Relaxed structures from a DFT study of the asymmetric 43.1° grain boundary (3 -15 5)/(13 -9 3) (Σ37) in CsCl-type NiAl

They can include metastable forms and reference structures, such as a clean host or a free molecule. Learned potentials proposed many of the starting structures, and made any amorphous part.

A form of the boundary (170 Al and 170 Ni atoms), relaxed in r2SCAN:
340
Lattice="9.056 0 0.0104 -0.9056 14.5743 0.0041 -1.7913 6.4136 31.141" pbc="T T T"
Al 5.889 2.892 0.073
Ni 6.801 13.089 0.179
Al -0.448 8.7 0.267
Ni 1.344 4.282 0.35
Al 2.265 14.505 0.448
Al 5.901 5.704 0.589
Ni 4.079 10.107 0.566
Ni 7.689 1.312 0.701
Al -0.44 11.528 0.804
Ni 1.354 7.095 0.936
Al 3.171 2.727 0.971
Al 5.894 8.542 1.148
Ni 4.063 12.938 1.077
Ni 7.71 4.105 1.27
Ni 1.372 9.928 1.436
Al -0.459 14.334 1.356
Al 3.17 5.511 1.494
Ni 5.004 1.151 1.601
Al 5.885 11.361 1.701
Ni 7.712 6.931 1.767
Al 0.447 2.524 1.89
Ni 1.395 12.781 1.968
Ni 5.012 3.952 2.111
Al 3.166 8.364 2.063
Al 5.891 14.143 2.247
Ni 7.718 9.776 2.303
Al 0.441 5.335 2.419
Ni 2.293 0.989 2.501
Ni 5.009 6.752 2.593
Al 3.174 11.178 2.589
Al 6.804 2.378 2.767
Al 0.47 8.198 2.943
Ni 7.7 12.591 2.867
Ni 2.254 3.768 3.06
Ni 4.969 9.654 3.227
Al 3.21 13.996 3.178
Al 6.805 5.183 3.297
Al 0.489 10.992 3.419
Ni 8.557 0.8 3.494
Ni 2.236 6.565 3.517
Al 4.111 2.242 3.632
Al 6.824 8.021 3.75
Ni 4.937 12.398 3.756
Ni 8.577 3.57 3.962
Al 0.46 13.828 3.982
Al 4.126 5.001 4.13
Ni 2.28 9.521 4.188
Ni 5.011 15.276 4.259
Al 6.766 10.866 4.361
Ni -0.45 6.448 4.461
Al 1.34 2.034 4.561
Al 4.115 7.841 4.58
Ni 2.256 12.238 4.588
Ni 5.958 3.387 4.889
Ni -0.481 9.294 4.949
Al 6.683 13.583 4.976
Al 1.339 4.772 5.15
Ni 2.241 15.121 5.087
Ni 5.908 6.346 5.236
Ni -0.421 12.022 5.289
Al 1.3 7.724 5.567
Al 4.071 10.937 5.582
Al 7.768 1.811 5.681
Ni 3.314 3.274 5.714
Ni 5.924 9.093 5.684
Ni 3.1 6.157 5.923
Ni 4.219 13.562 5.916
Al 7.76 4.706 5.97
Ni -0.436 14.629 6.071
Al 4.97 1.541 6.382
Al 1.356 10.534 6.402
Ni 3.254 8.855 6.476
Al 7.623 7.401 6.59
Ni 6.11 11.775 6.614
Al 1.735 13.411 6.633
Al 5.185 4.729 6.804
Al 2.099 1.59 7.106
Ni 0.61 5.999 7.162
Al 7.766 10.046 7.157
Ni -0.321 12.33 7.514
Al 2.769 4.707 7.707
Al 6.815 13.839 7.714
Ni 4.248 6.957 7.801
Al 5.144 9.391 7.824
Al 0.357 3.743 8.001
Ni -1.277 16.075 7.987
Al 1.928 8.105 8.248
Al 4.182 12.882 8.196
Ni 7.496 5.357 8.324
Ni 3.073 10.579 8.335
Al 6.771 3.028 8.411
Ni 4.99 15.316 8.45
Ni -0.481 7.72 8.752
Ni 0.462 10.091 8.86
Ni 2.327 14.648 8.852
Al 4.065 2.438 8.988
Al 1.443 12.303 9.007
Ni 4.97 4.761 9.178
Al 6.093 7.072 9.271
Al 7.634 11.656 9.447
Ni 6.892 9.362 9.484
Ni -0.414 13.958 9.499
Al 0.504 16.244 9.655
Ni 2.249 3.99 9.863
Al 3.213 6.298 9.902
Ni 4.119 8.56 9.884
Al 0.417 5.688 9.983
Al 5.009 10.896 9.993
Ni 5.862 13.264 10.036
Al 6.8 15.518 10.125
Ni -0.444 3.239 10.207
Al 2.29 10.14 10.547
Ni 3.26 12.481 10.51
Ni 1.388 7.874 10.56
Al 4.074 14.808 10.636
Ni 5.886 2.552 10.713
Al 6.842 4.837 10.767
Ni 7.758 7.151 11.054
Al -0.396 9.425 11.066
Ni 0.458 11.76 11.15
Al 1.414 14.059 11.159
Ni 2.3 16.393 11.302
Al 4.104 4.112 11.418
Ni 5.075 6.398 11.483
Al 5.924 8.705 11.618
Ni 6.817 11.031 11.67
Al -1.347 13.329 11.703
Ni -0.43 15.587 11.81
Al 1.347 3.338 11.968
Ni 2.2 5.653 12.008
Al 3.22 7.951 12.14
Ni 4.107 10.251 12.202
Al 4.996 12.59 12.266
Ni 5.9 14.9 12.348
Al 7.717 2.63 12.431
Ni -0.435 4.945 12.434
Al 0.472 7.231 12.705
Ni 1.399 9.532 12.769
Al 2.311 11.862 12.781
Ni 3.195 14.191 12.861
Al 4.107 16.487 12.98
Ni 5.934 4.215 13.054
Al 6.842 6.502 13.199
Ni 7.733 8.817 13.325
Al -0.424 11.116 13.349
Ni 0.49 13.422 13.382
Al 1.384 15.735 13.522
Ni 3.189 3.468 13.635
Al 4.095 5.764 13.695
Ni 5.018 8.053 13.825
Al 5.903 10.379 13.896
Ni 6.81 12.674 13.934
Al -1.325 14.992 14.03
Al 1.356 5.028 14.243
Ni -0.44 17.291 14.166
Ni 2.297 7.312 14.346
Al 3.211 9.64 14.432
Ni 4.093 11.963 14.49
Al 4.997 14.274 14.563
Al 7.736 4.316 14.745
Ni 5.936 16.565 14.656
Ni -0.426 6.627 14.924
Al 0.493 8.921 14.982
Ni 1.403 11.224 14.995
Al 2.292 13.55 15.092
Ni 3.204 15.857 15.224
Al 5.025 3.583 15.291
Ni 5.92 5.895 15.394
Al 6.811 8.195 15.523
Ni -1.331 10.499 15.57
Al -0.417 12.803 15.618
Ni 0.475 15.104 15.747
Ni 3.191 5.141 15.917
Al 1.37 17.416 15.85
Al 4.103 7.449 16.049
Ni 4.992 9.775 16.146
Al 5.902 12.078 16.158
Ni 6.821 14.371 16.217
Al -1.341 16.682 16.396
Ni 0.459 4.434 16.485
Al 1.398 6.725 16.578
Ni 2.302 9.036 16.651
Al 3.184 11.359 16.709
Ni 4.097 13.686 16.795
Al 5.039 15.971 16.898
Ni 6.835 3.708 16.975
Al 7.72 6.006 17.111
Ni -0.415 8.325 17.207
Al 0.492 10.62 17.245
Ni 1.377 12.946 17.316
Al 2.3 15.235 17.446
Ni 3.206 17.531 17.506
Al 5.011 5.264 17.619
Ni 5.905 7.577 17.758
Al 6.819 9.883 17.791
Ni -1.338 12.182 17.816
Al -0.447 14.497 17.942
Ni 0.46 16.784 18.086
Al 2.287 4.512 18.161
Ni 3.2 6.808 18.28
Al 4.084 9.137 18.36
Ni 4.996 11.467 18.372
Al 5.923 13.768 18.436
Ni 6.83 16.054 18.707
Al -1.322 18.369 18.71
Ni 0.495 6.099 18.793
Al 1.399 8.409 18.874
Ni 2.288 10.748 18.938
Al 3.175 13.048 19.001
Ni 4.195 15.346 19.133
Al 5.048 17.661 19.173
Ni 6.825 5.412 19.33
Al -1.314 7.67 19.427
Ni -0.422 9.968 19.471
Al 0.471 12.294 19.523
Ni 1.32 14.601 19.657
Al 2.29 16.887 19.723
Ni 4.094 4.606 19.838
Al 4.981 6.94 19.982
Ni 5.936 9.239 19.991
Al 6.791 11.574 20.075
Ni -1.363 13.847 20.087
Al -0.447 16.162 20.374
Ni 0.509 18.447 20.427
Al 2.321 6.19 20.505
Ni 3.135 8.518 20.631
Al 4.105 10.859 20.593
Ni 5.007 13.125 20.581
Ni 6.839 17.76 20.933
Al -0.405 5.481 21.016
Ni 0.533 7.735 21.105
Al 1.386 10.103 21.148
Al 3.182 14.701 21.239
Al 5.977 15.311 21.157
Ni 2.276 12.439 21.257
Ni 4.146 17.009 21.277
Al 5.891 4.755 21.486
Ni 6.809 7.041 21.642
Al -1.24 9.342 21.694
Ni -0.497 11.637 21.656
Al 0.302 13.927 21.87
Ni 1.425 16.238 21.962
Al 4.951 8.696 22.134
Al 2.33 18.561 22.153
Ni 4.068 6.351 22.289
Ni 5.933 10.908 22.281
Ni 6.876 13.279 22.389
Ni 1.405 5.683 22.691
Al -0.376 17.971 22.73
Ni 3.322 10.42 22.806
Ni -1.101 15.642 22.817
Al 2.213 8.117 22.945
Al 4.467 12.894 22.893
Al 6.037 17.256 23.139
Ni 7.672 4.924 23.153
Al 1.251 11.607 23.317
Ni 2.147 14.042 23.34
Al -0.42 7.16 23.427
Al 3.626 16.292 23.434
Ni 6.716 8.669 23.627
Al -1.371 10.953 23.984
Ni 5.785 14.999 23.978
Al 4.296 19.409 24.034
Al 1.21 16.27 24.337
Al 4.66 7.588 24.508
Ni 0.285 9.224 24.527
Al -1.228 13.598 24.551
Al 5.039 10.465 24.739
Ni 3.14 12.143 24.664
Al 1.425 19.457 24.759
Ni 6.831 6.37 25.069
Ni 2.176 7.437 25.225
Ni 3.295 14.842 25.218
Al -1.365 16.293 25.171
Ni 3.081 17.725 25.427
Ni 0.471 11.905 25.457
Al -1.373 19.188 25.46
Al 2.323 10.062 25.559
Al 5.095 13.275 25.573
Ni 6.816 8.977 25.851
Ni 0.487 14.653 25.905
Al 5.056 16.227 25.991
Ni 4.153 5.878 26.054
Al -0.289 7.416 26.165
Ni 6.876 11.704 26.191
Ni 0.437 17.612 26.251
Ni 4.139 8.761 26.553
Al 2.28 13.158 26.561
Al 5.055 18.965 26.58
Ni 6.845 14.55 26.68
Al -0.371 10.133 26.78
Ni 1.384 5.723 26.882
Ni 4.115 11.478 26.953
Al 2.269 15.998 27.011
Al 5.935 7.171 27.159
Ni -2.183 17.429 27.178
Ni 1.458 8.601 27.385
Al -0.429 12.978 27.391
Al 2.284 18.757 27.508
Ni 4.159 14.434 27.623
Ni -2.162 20.199 27.647
Al 5.906 10.007 27.722
Al -0.41 15.816 27.844
Ni 1.425 11.345 27.914
Al 3.185 7.003 27.963
Ni 4.141 17.231 28.081
Al 5.925 12.801 28.198
Ni -1.305 8.407 28.274
Al -0.409 18.621 28.374
Ni 1.386 14.247 28.548
Al 3.221 9.821 28.552
Ni 4.102 20.01 28.64
Al 5.954 15.664 28.722
Ni -1.323 11.223 28.838
Al 0.503 6.856 28.894
Ni 1.382 17.047 29.03
Al 3.229 12.635 29.078
Ni 5 8.218 29.173
Al 5.948 18.475 29.251
Al 0.509 9.638 29.439
Ni -1.317 14.068 29.374
Ni 1.391 19.848 29.54
Al 3.224 15.488 29.646
Ni 5.023 11.071 29.705
Al 6.854 6.665 29.785
Ni -1.315 16.894 29.871
Al 0.501 12.457 29.993
Ni 2.331 8.061 30.064
Ni 5.041 13.904 30.204
Al 3.224 18.271 30.17
Al 6.835 9.471 30.337
Ni -1.294 19.687 30.439
Ni 2.316 10.891 30.574
Al 0.494 15.295 30.552
Al 4.13 6.494 30.693
Ni 5.051 16.717 30.79
Al 6.843 12.299 30.874
Ni -0.406 7.909 30.961
Ni 2.284 13.701 31.141
Al 0.506 18.107 31.067

A form of the boundary (182 Al and 182 Ni atoms), relaxed in r2SCAN:
364
Lattice="9.056 0 -0.0032 -0.9056 14.5743 0.0119 -2.9886 -4.1197 33.1509" pbc="T T T"
Ni 5.883 2.927 0.132
Ni -0.455 8.68 0.248
Al 6.787 13.068 0.168
Al 1.369 4.322 0.377
Ni 2.27 14.485 0.425
Al 4.075 10.071 0.512
Al 7.704 1.332 0.735
Ni 5.894 5.722 0.67
Ni -0.448 11.48 0.771
Al 1.368 7.123 0.891
Ni 3.19 2.754 1.012
Al 4.082 12.888 1.043
Ni 5.888 8.505 1.164
Al 7.711 4.148 1.278
Ni -0.444 14.306 1.332
Al 1.369 9.904 1.392
Al 4.989 1.159 1.61
Ni 3.175 5.568 1.551
Ni 5.885 11.296 1.697
Al 7.707 6.946 1.79
Ni 0.477 2.584 1.909
Al 1.373 12.715 1.903
Ni 3.179 8.332 2.077
Al 4.985 3.998 2.178
Ni 5.885 14.142 2.243
Al 7.709 9.738 2.282
Ni 0.471 5.398 2.447
Al 2.277 0.985 2.463
Ni 3.175 11.128 2.562
Al 4.984 6.778 2.713
Ni 6.788 2.422 2.807
Al 7.69 12.559 2.81
Ni 0.462 8.173 2.948
Al 2.273 3.842 3.049
Ni 3.185 13.952 3.081
Al 4.97 9.561 3.208
Ni 6.816 5.213 3.342
Al 8.606 0.836 3.358
Ni 0.462 10.966 3.426
Ni 4.087 2.254 3.65
Al 2.265 6.623 3.619
Al 4.959 12.394 3.711
Ni 6.812 8.007 3.823
Ni 0.46 13.765 3.914
Al -0.442 3.643 3.952
Al 2.261 9.375 4.092
Al 5.879 0.646 4.266
Ni 4.048 5.072 4.255
Ni 6.796 10.799 4.29
Ni 1.397 2.1 4.492
Al -0.451 6.467 4.488
Al 2.266 12.225 4.575
Ni 4.07 7.816 4.795
Ni 6.755 13.677 4.829
Al 5.881 3.494 4.868
Al -0.453 9.234 4.986
Al 3.167 0.441 5.056
Ni 1.338 4.946 5.157
Ni 4.01 10.643 5.228
Al 5.899 6.239 5.369
Al -0.434 12.026 5.45
Ni 7.669 1.887 5.456
Al 3.155 3.352 5.704
Ni 1.336 7.642 5.72
Al 5.897 9.123 5.841
Ni 4.017 13.506 5.798
Al 0.481 0.331 5.889
Ni 7.726 4.736 5.986
Ni 1.375 10.461 6.018
Ni 4.905 1.714 6.175
Al 5.843 11.872 6.236
Al 3.203 6.092 6.478
Ni 1.311 13.315 6.55
Al 0.5 3.142 6.599
Ni 7.745 7.503 6.575
Al 3.178 8.894 6.846
Ni 2.299 1.543 6.927
Ni 7.612 10.38 6.936
Ni 4.916 4.383 7.007
Al 6.66 0.336 7.197
Ni 5.14 7.438 7.249
Ni -1.45 13.216 7.209
Al 0.466 5.911 7.346
Al 2.974 11.684 7.328
Al 6.931 3.051 7.563
Al 0.519 8.927 7.697
Ni -0.285 1.277 7.913
Ni 4.977 10.254 7.918
Al 3.919 -0.112 8.006
Al 6.655 5.764 8.072
Ni 0.398 11.443 8.144
Ni 4.959 12.903 8.096
Ni 4.853 2.095 8.502
Al 7.025 8.757 8.591
Al 1.178 -0.744 8.73
Al 3.004 3.66 8.653
Al 6.889 11.773 8.93
Ni 3.969 5.89 8.958
Ni 2.516 9.836 9.035
Ni 2.224 1.366 9.177
Al 4.523 8.323 9.302
Ni 7.85 -0.401 9.401
Al 0.344 2.916 9.452
Al 2.055 7.415 9.531
Ni 1.235 5.167 9.559
Al 6.798 1.912 9.945
Al 3.866 11.893 9.852
Ni 5.519 -0.192 9.978
Ni 7.526 4.398 9.995
Al -0.615 6.721 10.091
Ni 0.225 9.05 10.143
Al 1.214 11.383 10.365
Ni 2.998 -0.855 10.475
Ni 4.909 3.712 10.494
Al 3.962 1.448 10.643
Al 5.757 6.01 10.669
Ni 6.643 8.285 10.922
Ni -0.621 12.818 10.928
Al 1.074 0.641 11.084
Al -1.476 10.511 11.054
Ni 2.094 3.011 11.151
Al 3.066 5.252 11.156
Ni 5.832 12.236 11.277
Ni 3.957 7.511 11.399
Al 4.873 9.905 11.466
Al 7.542 -0.071 11.686
Ni -0.632 2.302 11.734
Al 0.282 4.574 11.734
Ni 1.241 6.843 11.81
Al 2.151 9.161 11.794
Ni 3.035 11.483 12.068
Al 4.838 -0.816 12.162
Ni 5.768 1.517 12.224
Al 6.631 3.83 12.259
Ni -1.513 6.134 12.394
Al -0.55 8.396 12.484
Ni 0.366 10.715 12.564
Al 2.099 -1.526 12.659
Ni 3.005 0.787 12.788
Al 3.942 3.094 12.805
Ni 4.829 5.372 12.9
Al 5.731 7.662 13.085
Ni 6.648 9.929 13.182
Al -1.499 12.29 13.183
Ni 0.311 0.05 13.34
Al 1.202 2.359 13.373
Ni 2.13 4.64 13.394
Al 3.022 6.945 13.561
Ni 3.901 9.267 13.62
Al 4.868 11.574 13.694
Ni 6.661 -0.716 13.854
Al 7.551 1.627 13.937
Ni -0.614 3.96 13.964
Al 0.33 6.235 14.066
Ni 1.244 8.536 14.127
Al 2.126 10.838 14.265
Ni 3.95 -1.448 14.363
Al 4.849 0.879 14.443
Ni 5.726 3.2 14.496
Al 6.633 5.496 14.628
Ni -1.483 7.785 14.734
Al -0.57 10.097 14.795
Ni 0.311 12.412 14.888
Al 2.127 0.139 14.989
Ni 3.031 2.442 15.041
Al 3.927 4.758 15.146
Ni 4.821 7.062 15.305
Al 5.725 9.356 15.347
Ni 6.651 11.653 15.382
Al -0.596 -0.593 15.531
Ni 0.324 1.72 15.603
Al 1.226 4.035 15.652
Ni 2.131 6.333 15.781
Al 3.013 8.647 15.864
Ni 3.93 10.955 15.94
Al 5.759 -1.325 16.055
Ni 6.648 0.986 16.152
Al -1.51 3.308 16.2
Ni -0.578 5.606 16.281
Al 0.324 7.915 16.401
Ni 1.211 10.241 16.504
Al 3.028 -2.047 16.577
Ni 3.939 0.24 16.649
Al 4.826 2.566 16.752
Ni 5.728 4.875 16.872
Al 6.66 7.173 16.953
Ni -1.498 9.495 17.001
Al -0.609 11.806 17.098
Ni 1.22 -0.474 17.213
Al 2.137 1.834 17.289
Ni 3.019 4.148 17.373
Al 3.924 6.446 17.501
Ni 4.826 8.761 17.55
Al 5.746 11.074 17.622
Ni -1.501 -1.172 17.771
Al -0.575 1.124 17.806
Ni 0.329 3.419 17.848
Al 1.223 5.723 18.007
Ni 2.119 8.039 18.112
Al 3.023 10.342 18.164
Ni 4.838 -1.931 18.265
Al 5.72 0.384 18.358
Ni 6.633 2.695 18.419
Al -1.483 4.985 18.525
Ni -0.577 7.281 18.657
Al 0.301 9.602 18.71
Ni 1.2 11.929 18.79
Al 3.024 -0.357 18.888
Ni 3.906 1.945 19.026
Al 4.82 4.246 19.087
Ni 5.764 6.521 19.189
Al -2.401 8.854 19.216
Ni -1.511 11.197 19.299
Al 0.282 -1.093 19.459
Ni 1.249 1.214 19.533
Al 2.128 3.536 19.592
Ni 3.02 5.841 19.759
Al 3.948 8.122 19.78
Ni 4.839 10.431 19.814
Al 6.649 -1.809 19.97
Ni -1.498 0.552 19.971
Al -0.581 2.819 20.068
Ni 0.321 5.109 20.253
Al 1.208 7.387 20.348
Ni 2.145 9.694 20.365
Al 3.051 12.007 20.494
Ni 4.784 -0.234 20.589
Al 5.7 2.085 20.669
Ni 6.663 4.347 20.759
Al -1.481 6.651 20.894
Ni -0.618 8.964 20.929
Al 0.312 11.297 20.991
Ni 2.115 -1.002 21.085
Ni 3.909 3.638 21.343
Al 2.999 1.32 21.359
Al 4.868 5.907 21.419
Ni 5.782 8.179 21.419
Al -2.392 10.552 21.468
Al 0.277 0.576 21.687
Ni 1.193 2.97 21.754
Ni -0.682 -1.755 21.876
Al 2.084 5.229 21.997
Ni 3.056 7.47 22.002
Al 6.626 -0.03 22.099
Al 4.076 9.84 22.069
Ni 5.771 -2.337 22.225
Ni -1.493 2.196 22.231
Al -0.607 4.471 22.485
Al 1.188 9.033 22.511
Ni 0.241 6.769 22.659
Ni 2.152 11.336 22.678
Al 3.936 -0.902 22.788
Ni 4.925 1.431 23.01
Al 5.765 3.76 23.062
Ni -2.376 6.083 23.158
Al -1.648 8.569 23.208
Ni -0.369 10.673 23.175
Al 1.284 -1.412 23.301
Al 3.095 3.066 23.622
Ni 3.915 5.314 23.594
Al 4.806 7.565 23.701
Ni -2.7 10.882 23.752
Al 0.627 2.158 23.851
Ni 2.926 9.115 23.976
Ni 2.634 0.645 24.118
Al -1.739 -1.292 24.223
Ni 1.181 4.591 24.195
Al 3.972 11.225 24.423
Al 2.146 6.821 24.5
Al -1.875 1.724 24.562
Ni 0.297 8.386 24.651
Ni 4.752 -0.962 25.009
Ni 0.191 -2.422 25.057
Al -1.505 4.717 25.081
Al 1.231 10.593 25.147
Ni 0.173 0.227 25.235
Ni 5.435 9.204 25.24
Al 4.631 1.554 25.456
Al -1.781 7.43 25.59
Al 2.176 -1.203 25.825
Al 4.684 4.57 25.807
Ni 6.6 -2.735 25.944
Ni 0.01 3.043 25.904
Al -1.51 10.145 25.956
Ni 0.234 6.098 26.146
Ni -2.462 0.101 26.217
Ni 2.851 8.938 26.226
Al 1.972 1.587 26.307
Ni 3.839 -2.834 26.603
Ni -2.595 2.978 26.578
Al 4.65 7.339 26.554
Al 1.946 4.389 26.675
Al -0.693 -1.391 26.917
Ni 0.245 8.767 26.978
Ni 3.775 0.02 27.135
Ni -2.577 5.745 27.167
Al -0.747 1.358 27.312
Al 4.669 10.15 27.264
Ni 1.133 -3.025 27.355
Ni 3.814 2.839 27.433
Al 1.995 7.129 27.45
Al 5.583 -1.545 27.703
Ni -2.52 8.594 27.697
Al -0.749 4.242 27.784
Ni 1.14 -0.162 27.925
Ni 3.812 5.535 27.996
Al 1.983 10.04 28.097
Al 5.603 1.247 28.167
Ni -1.605 -3.196 28.324
Al -0.731 6.987 28.285
Ni 1.079 2.665 28.358
Al 2.884 -1.744 28.578
Al 5.601 4.014 28.665
Ni 3.753 8.381 28.661
Ni -1.646 -0.318 28.863
Ni 1.102 5.409 28.898
Al -0.729 9.835 28.887
Al 2.889 1.106 29.061
Ni 4.69 -3.284 29.239
Al 5.592 6.838 29.201
Ni -1.662 2.474 29.33
Al 0.191 -1.913 29.442
Al 2.885 3.858 29.534
Ni 1.063 8.227 29.503
Ni 4.688 -0.485 29.727
Ni -1.666 5.268 29.811
Al -3.456 9.645 29.795
Al 0.18 0.92 29.945
Ni 1.965 -3.471 30.072
Al 2.877 6.639 30.105
Ni 4.688 2.308 30.205
Al -2.54 -2.078 30.343
Ni -1.638 8.059 30.346
Al 0.166 3.703 30.44
Ni 1.975 -0.647 30.591
Ni 4.679 5.083 30.706
Al 2.873 9.496 30.69
Ni -0.735 -3.661 30.91
Al -2.559 0.743 30.871
Al 0.165 6.483 30.975
Ni 1.971 2.149 31.076
Al 3.777 -2.234 31.25
Ni 4.673 7.897 31.244
Al -2.557 3.535 31.363
Ni -0.735 -0.815 31.456
Al 0.161 9.322 31.543
Ni 1.975 4.913 31.602
Ni 5.594 -3.825 31.821
Al 3.781 0.577 31.761
Al -2.561 6.333 31.875
Ni -0.738 1.976 31.989
Al 1.068 -2.407 32.11
Ni 1.96 7.727 32.141
Al 3.782 3.358 32.262
Ni 5.598 -0.999 32.382
Al -2.554 9.149 32.418
Ni -0.744 4.759 32.483
Al 1.075 0.41 32.641
Ni 2.88 -4.004 32.728
Al 3.781 6.159 32.776
Ni 5.605 1.801 32.905
Al -1.637 -2.587 32.985
Ni -0.733 7.554 33.021
Al 1.087 3.167 33.151
